Relaxed surfaces of GaTi4B6 (Cmmm)

Miller indices refer to the conventional cell with roughly a = 3.0 Å, b = 21.5 Å, c = 3.3 Å. A slab's termination, or an adsorbate's site, needn't be the most stable one. Unless it was free, the lattice is the bulk crystal's, which may come from another functional.

A (010) slab (6 B, 1 Ga and 4 Ti atoms), relaxed in PBEsol with the first 4 atoms held:
11
Lattice="3.0191 0 0 0 3.2272 0 0 0 23.9163" pbc="T T F"
B 1.51 0 10.548
Ti 0 1.614 11.423
B 1.51 0 12.301
B 0 0 13.165
Ga 0 0 7.379
Ti 1.51 1.614 8.874
B 0 0 9.685
Ti 1.51 1.614 14.046
B 0 0 14.922
B 1.51 0 15.811
Ti 0 1.614 16.532

A (010) slab (24 B, 4 Ga and 16 Ti atoms), relaxed in PBEsol:
44
Lattice="3.0191 0 0 0 12.9087 0 0 0 25.4655" pbc="T T F"
Ga 0 -0.001 7.382
Ga 0 3.228 7.382
Ti 1.51 1.614 8.917
Ti 1.51 4.853 8.855
Ti 1.51 8.068 8.949
Ti 1.51 11.283 8.855
B 0 3.23 9.686
B 0 6.479 9.664
B 0 9.657 9.664
B 0 12.906 9.686
B 1.51 3.239 10.547
B 1.51 6.457 10.544
B 1.51 9.679 10.544
B 1.51 12.896 10.547
Ti 0 1.614 11.429
Ti 0 4.844 11.411
Ti 0 8.068 11.435
Ti 0 11.291 11.411
B 1.51 3.239 12.3
B 1.51 6.45 12.302
B 1.51 9.686 12.302
B 1.51 12.897 12.3
B 0 3.231 13.163
B 0 6.443 13.166
B 0 9.693 13.166
B 0 12.904 13.163
Ti 1.51 1.614 14.03
Ti 1.51 8.068 14.037
Ti 1.51 4.837 14.055
Ti 1.51 11.299 14.055
B 0 0.003 14.921
B 0 3.225 14.921
B 0 6.442 14.918
B 0 9.694 14.918
B 1.51 0.024 15.801
B 1.51 3.203 15.801
B 1.51 6.452 15.78
B 1.51 9.684 15.78
Ti 0 1.614 16.517
Ti 0 8.068 16.549
Ti 0 4.828 16.61
Ti 0 11.308 16.61
Ga 1.51 6.453 18.084
Ga 1.51 9.682 18.084
